Relaxed structures: P63/mmc InGaO3(11-20) on F-43m InP(100)

1 cell of InGaO3(11-20) on 4 of InP(100), with [1-100] along [001]; the film is strained by +2.3% and −2.1% in the plane and +0.1% along its normal. The learned potential PET-MAD placed the film on the substrate, for up to three pairs of terminations. DFT then relaxed up to 6 Å on each side of the interface, with the rest of the substrate held and the rest of the film rigid, and the same atoms of each slab alone.

The interface (22 Ga, 54 In, 66 O and 32 P atoms), relaxed in r2SCAN+rVV10:
174
Lattice="4.162 4.162 0 -8.3241 8.3241 0 0 0 53.76" pbc="T T F"
In -0.001 0.005 6.864
In -4.163 4.167 6.864
P 0.001 2.387 7.072
P 0.001 5.946 7.07
P -4.161 6.549 7.072
P -4.161 10.108 7.07
In -2.08 6.242 8.625
In 2.078 6.243 8.626
In -6.242 10.404 8.625
In -2.084 10.405 8.626
P -2.088 4.161 10.113
P 2.088 4.16 10.113
P -6.25 8.323 10.113
P -2.074 8.322 10.113
In 0 0 11.576
In -4.162 4.162 11.576
In 0 4.162 11.576
In -4.162 8.324 11.576
P 0 2.081 13.048
P -4.162 6.243 13.048
P 0 6.243 13.048
P -4.162 10.405 13.048
In -2.081 2.081 14.519
In 2.081 2.081 14.519
In -6.243 6.243 14.519
In -2.081 6.243 14.519
P -2.081 4.162 15.991
P 2.081 4.162 15.991
P -6.243 8.324 15.991
P -2.081 8.324 15.991
In 0 0 17.462
In -4.162 4.162 17.462
In 0 4.162 17.462
In -4.162 8.324 17.462
P 0 2.081 18.934
P -4.162 6.243 18.934
P 0 6.243 18.934
P -4.162 10.405 18.934
In -2.081 2.081 20.405
In 2.081 2.081 20.405
In -6.243 6.243 20.405
In -2.081 6.243 20.405
P -2.081 4.162 21.877
P 2.081 4.162 21.877
P -6.243 8.324 21.877
P -2.081 8.324 21.877
In 0 0 23.348
In -4.162 4.162 23.348
In 0 4.162 23.348
In -4.162 8.324 23.348
P 0.017 6.242 24.76
P -4.194 10.399 24.785
P 0.041 2.095 24.872
P -4.182 6.251 24.851
In -2.006 6.215 26.244
In 2.031 6.25 26.267
In -2.187 10.422 26.305
In -6.151 10.221 26.385
P -2.204 4.204 27.747
P 2.262 4.213 27.727
P -1.97 8.297 27.725
P -6.524 8.231 27.953
In 0.031 3.46 28.62
In -4.203 7.497 28.55
O -3.954 5.844 29.979
O 1.347 2.529 30.135
Ga -2.721 4.179 30.143
O -1.326 2.745 30.193
In 2.555 4.688 30.261
O -4.017 8.625 30.335
In -1.672 8.833 30.259
O -0.052 7.316 30.42
Ga -5.442 9.837 30.46
O -4.376 11.339 30.478
O 0.843 4.905 31.678
O -1.942 4.881 31.789
O -6.132 6.258 31.759
In 0.077 2.873 31.887
Ga -0.575 6.274 31.865
In -4.102 7.039 31.869
Ga -7.508 7.658 31.94
O -2.034 7.584 31.997
O -6.121 8.974 32
O -0.485 0.815 32.072
O 1.551 2.862 33.523
Ga -2.679 4.238 33.509
In 2.13 4.995 33.541
O -4.059 5.551 33.5
O 0.179 6.912 33.527
In -2.029 9.098 33.54
O -1.306 2.916 33.557
O -4.096 8.399 33.581
Ga -5.449 9.781 33.597
O -4.005 11.073 33.57
O -0.56 0.744 35.2
In 0.106 2.835 35.199
O -1.96 4.931 35.201
O 0.771 4.924 35.199
O -6.159 6.318 35.201
Ga -0.583 6.307 35.201
In -4.057 6.995 35.202
Ga -7.532 7.683 35.201
O -1.955 7.674 35.202
O -6.155 9.06 35.201
O -1.31 2.843 36.861
O 1.521 2.825 36.862
Ga -2.664 4.226 36.863
In 2.187 4.916 36.862
O -4.037 5.593 36.865
O 0.121 7.012 36.863
O -4.078 8.399 36.863
In -1.976 9.076 36.864
Ga -5.451 9.764 36.863
O -4.074 11.142 36.863
O -0.56 0.744 38.525
In 0.106 2.835 38.524
O -1.96 4.931 38.526
O 0.771 4.924 38.524
O -6.159 6.318 38.526
Ga -0.583 6.307 38.526
In -4.057 6.995 38.526
Ga -7.532 7.683 38.526
O -1.955 7.674 38.527
O -6.155 9.06 38.526
O -1.31 2.843 40.186
O 1.521 2.825 40.187
Ga -2.664 4.226 40.188
In 2.187 4.916 40.187
O -4.037 5.593 40.19
O 0.121 7.012 40.188
O -4.078 8.399 40.188
In -1.976 9.076 40.189
Ga -5.451 9.764 40.188
O -4.074 11.142 40.188
O -0.56 0.744 41.85
In 0.106 2.835 41.849
O 0.771 4.924 41.849
O -1.96 4.931 41.851
O -6.159 6.318 41.851
Ga -0.583 6.307 41.851
In -4.057 6.995 41.851
Ga -7.532 7.683 41.85
O -1.955 7.673 41.852
O -6.155 9.06 41.851
O 1.541 2.846 43.548
O -1.31 2.873 43.476
Ga -2.701 4.207 43.472
In 2.158 4.967 43.484
O 0.139 6.93 43.527
O -4.095 8.408 43.477
In -2.027 9.104 43.489
Ga -5.431 9.801 43.472
O -3.992 11.124 43.527
O -4.069 5.56 43.55
O -0.44 0.847 44.984
O -2.07 7.539 44.987
O -1.934 4.764 45.165
Ga -0.657 6.205 45.156
O -6.133 6.302 45.249
Ga -7.431 7.757 45.156
O -5.986 9.03 45.163
In 0.047 2.898 45.285
O 0.799 4.91 45.251
In -4.122 7.054 45.287
Ga -2.89 3.954 46.611
Ga -5.179 9.989 46.61
In 2.451 4.685 46.683
In -1.747 8.811 46.685
O -0.274 7.081 46.772
O -4.146 11.538 46.772
O -1.552 2.646 46.864
O 1.601 2.748 46.898
O -3.974 5.498 46.898
O -3.871 8.651 46.867

The strained slab of P63/mmc InGaO3(11-20) alone (22 Ga, 22 In and 66 O atoms), relaxed in r2SCAN+rVV10:
110
Lattice="4.162 4.162 0 -8.3241 8.3241 0 0 0 30.24" pbc="T T F"
O -1.393 2.932 6.763
O 1.761 3.03 6.775
O -4.237 5.355 6.775
O -4.139 8.51 6.764
O 0.195 6.636 6.878
O -3.682 11.084 6.877
Ga -2.933 4.015 7.037
In 1.924 5.152 6.967
In -2.197 9.355 6.967
Ga -5.223 10.05 7.036
O -0.591 0.762 8.395
In 0.17 2.774 8.363
In -3.981 6.947 8.364
O -1.969 7.708 8.395
O -2.13 4.984 8.48
Ga -0.68 6.247 8.488
Ga -7.455 7.797 8.487
O -6.19 9.245 8.479
O 0.651 4.833 8.657
O -6.041 6.466 8.657
O -1.332 2.841 10.093
O 0.045 7.039 10.117
O -4.049 8.446 10.094
O -4.087 11.236 10.117
O 1.526 2.808 10.168
Ga -2.681 4.206 10.17
In 2.215 4.88 10.159
O -4.015 5.593 10.17
In -1.926 9.064 10.158
Ga -5.413 9.797 10.17
O -0.558 0.758 11.793
In 0.107 2.849 11.793
O -1.958 4.945 11.794
O 0.772 4.938 11.792
O -6.157 6.332 11.794
Ga -0.581 6.321 11.794
In -4.055 7.009 11.795
Ga -7.53 7.697 11.794
O -1.954 7.688 11.796
O -6.153 9.074 11.794
O 1.523 2.839 13.456
O -1.308 2.857 13.455
Ga -2.662 4.24 13.457
In 2.189 4.93 13.455
O -4.035 5.606 13.458
O 0.123 7.026 13.457
O -4.076 8.413 13.457
In -1.974 9.09 13.457
Ga -5.449 9.778 13.456
O -4.072 11.155 13.457
O -0.558 0.758 15.118
In 0.107 2.849 15.118
O -1.958 4.945 15.119
O 0.772 4.938 15.117
O -6.157 6.332 15.119
Ga -0.581 6.321 15.119
In -4.055 7.009 15.12
Ga -7.53 7.697 15.119
O -1.954 7.688 15.121
O -6.153 9.074 15.119
O 1.523 2.839 16.781
O -1.308 2.857 16.78
Ga -2.662 4.24 16.782
In 2.188 4.93 16.78
O -4.035 5.606 16.783
O 0.123 7.026 16.782
O -4.076 8.413 16.782
In -1.974 9.09 16.782
Ga -5.449 9.778 16.781
O -4.072 11.155 16.782
O -0.558 0.758 18.443
In 0.107 2.849 18.442
O -1.958 4.945 18.444
O 0.772 4.938 18.442
O -6.157 6.332 18.444
Ga -0.581 6.321 18.444
In -4.055 7.009 18.445
Ga -7.53 7.697 18.444
O -1.954 7.687 18.445
O -6.153 9.074 18.444
O -1.308 2.887 20.07
O 1.543 2.86 20.142
Ga -2.699 4.221 20.066
In 2.159 4.98 20.078
O -4.067 5.574 20.144
O 0.14 6.944 20.121
O -4.093 8.422 20.071
In -2.025 9.118 20.083
Ga -5.429 9.815 20.065
O -3.99 11.138 20.12
O -0.439 0.861 21.578
O -2.068 7.553 21.581
Ga -0.655 6.219 21.75
Ga -7.429 7.771 21.749
O -1.932 4.778 21.758
O 0.801 4.924 21.844
O -6.131 6.316 21.843
O -5.984 9.043 21.757
In 0.048 2.912 21.878
In -4.12 7.068 21.881
Ga -2.888 3.968 23.205
Ga -5.177 10.003 23.203
In 2.453 4.699 23.276
In -1.746 8.825 23.278
O -0.272 7.095 23.366
O -4.144 11.552 23.365
O -1.55 2.66 23.457
O 1.603 2.762 23.492
O -3.973 5.512 23.492
O -3.869 8.665 23.46

The interface (22 Ga, 54 In, 66 O and 32 P atoms), relaxed in r2SCAN+rVV10:
174
Lattice="4.162 4.162 0 -8.3241 8.3241 0 0 0 56" pbc="T T F"
P 0.004 6.188 7.075
P -4.158 10.35 7.075
In -1.606 6.25 8.898
In 1.603 6.253 8.908
In -5.768 10.412 8.898
In -2.56 10.415 8.908
P -2.086 4.17 10.309
P 2.081 4.167 10.306
P -6.248 8.332 10.309
P -2.081 8.329 10.306
In -0.003 0.025 11.805
In -0.002 4.137 11.8
In -4.165 4.187 11.805
In -4.164 8.3 11.8
P 0 2.081 13.269
P -4.162 6.243 13.269
P 0 6.243 13.269
P -4.162 10.405 13.269
In -2.081 2.081 14.74
In 2.081 2.081 14.74
In -6.243 6.243 14.74
In -2.081 6.243 14.74
P -2.081 4.162 16.212
P 2.081 4.162 16.212
P -6.243 8.324 16.212
P -2.081 8.324 16.212
In 0 0 17.683
In -4.162 4.162 17.683
In 0 4.162 17.683
In -4.162 8.324 17.683
P 0 2.081 19.155
P -4.162 6.243 19.155
P 0 6.243 19.155
P -4.162 10.405 19.155
In -2.081 2.081 20.626
In 2.081 2.081 20.626
In -6.243 6.243 20.626
In -2.081 6.243 20.626
P -2.081 4.162 22.098
P 2.081 4.162 22.098
P -6.243 8.324 22.098
P -2.081 8.324 22.098
In 0 0 23.569
In -4.162 4.162 23.569
In 0 4.162 23.569
In -4.162 8.324 23.569
P 0 2.081 25.041
P -4.162 6.243 25.041
P 0 6.243 25.041
P -4.162 10.405 25.041
In -2.041 2.071 26.536
In 2.055 2.073 26.507
In -2.102 6.275 26.504
In -2.064 10.385 26.537
P -2.038 4.2 27.948
P 2.044 4.127 27.989
P -6.267 8.328 27.994
P -2.045 8.312 28.029
In -0.015 4.756 29.433
In -4.184 8.378 29.426
In -4.199 12.313 29.443
In 0.116 8.116 29.481
O -3.992 10.306 30.377
P -0.378 2.338 30.565
P -4.401 6.196 30.836
O -1.934 2.572 30.944
In -2.761 10.232 32.072
O -1.175 5.299 32.215
In 0.942 5.661 32.227
O -6.649 8.203 32.168
Ga -2.62 6.465 32.269
Ga 0.371 1.161 32.378
O 2.87 4.52 32.646
O -1.991 8.17 32.622
O 0.773 7.31 33.674
O -4.547 10.249 33.679
Ga 2.323 3.297 33.928
In -1.454 4.126 33.944
In -5.507 8.336 33.943
Ga -0.641 8.745 33.876
O 1.077 1.817 34.021
O 0.707 4.447 34.006
O -3.238 5.777 33.993
O -5.882 6.195 33.986
O -1.258 2.548 35.458
In 0.825 6.009 35.532
O -3.984 8.125 35.485
In -3.279 10.209 35.509
Ga 0.136 1.203 35.588
O 2.968 3.959 35.587
O -1.251 5.415 35.644
Ga -2.657 6.736 35.568
O -6.848 8.135 35.617
O -1.244 8.083 35.559
O 0.862 1.881 37.208
Ga 2.239 3.258 37.208
In -1.235 3.946 37.209
O 0.866 4.624 37.209
O -3.333 6.011 37.208
O 0.825 7.43 37.208
In -5.396 8.109 37.206
Ga -0.548 8.796 37.208
O -4.731 10.198 37.206
O -1.9 10.181 37.207
Ga 0.158 1.177 38.87
O -1.215 2.543 38.872
O 2.943 3.962 38.87
O -1.256 5.349 38.871
In 0.846 6.027 38.871
Ga -2.629 6.715 38.87
O -6.813 8.117 38.869
O -3.981 8.1 38.87
O -1.252 8.092 38.87
In -3.315 10.19 38.869
O 0.862 1.881 40.533
Ga 2.239 3.258 40.533
In -1.235 3.946 40.534
O 0.866 4.624 40.534
O -3.333 6.011 40.533
O 0.825 7.43 40.533
In -5.396 8.109 40.532
Ga -0.548 8.796 40.533
O -4.731 10.198 40.531
O -1.9 10.181 40.532
Ga 0.158 1.177 42.195
O -1.215 2.543 42.197
O 2.943 3.962 42.195
O -1.256 5.349 42.196
In 0.846 6.027 42.196
Ga -2.629 6.715 42.195
O -6.813 8.117 42.194
O -3.981 8.1 42.195
O -1.252 8.092 42.195
In -3.315 10.19 42.194
O 0.862 1.881 43.858
Ga 2.239 3.258 43.858
In -1.235 3.946 43.859
O 0.866 4.624 43.859
O -3.333 6.011 43.858
O 0.825 7.43 43.858
In -5.396 8.109 43.856
Ga -0.548 8.796 43.858
O -4.731 10.198 43.856
O -1.9 10.181 43.857
Ga 0.121 1.158 45.48
O 2.96 3.88 45.535
O -1.273 5.359 45.485
In 0.795 6.055 45.497
Ga -2.609 6.751 45.479
O -6.812 8.147 45.483
O -1.17 8.074 45.534
In -3.345 10.241 45.491
O -1.247 2.511 45.557
O -3.961 8.121 45.556
O 0.752 4.49 46.995
O -5.943 6.121 46.992
O 0.888 1.715 47.172
Ga 2.165 3.156 47.163
Ga -4.609 4.707 47.163
O -3.164 5.98 47.171
In -1.3 4.005 47.294
O 0.851 7.414 47.257
In -5.456 8.173 47.292
O -4.703 10.184 47.258
Ga -0.068 0.904 48.618
Ga -2.357 6.94 48.617
In 1.074 5.762 48.692
In -3.051 9.96 48.69
O 2.548 4.031 48.78
O -1.324 8.489 48.779
O -1.153 2.448 48.906
O -1.05 5.601 48.874
O -7.054 7.921 48.871
O -3.901 8.022 48.906
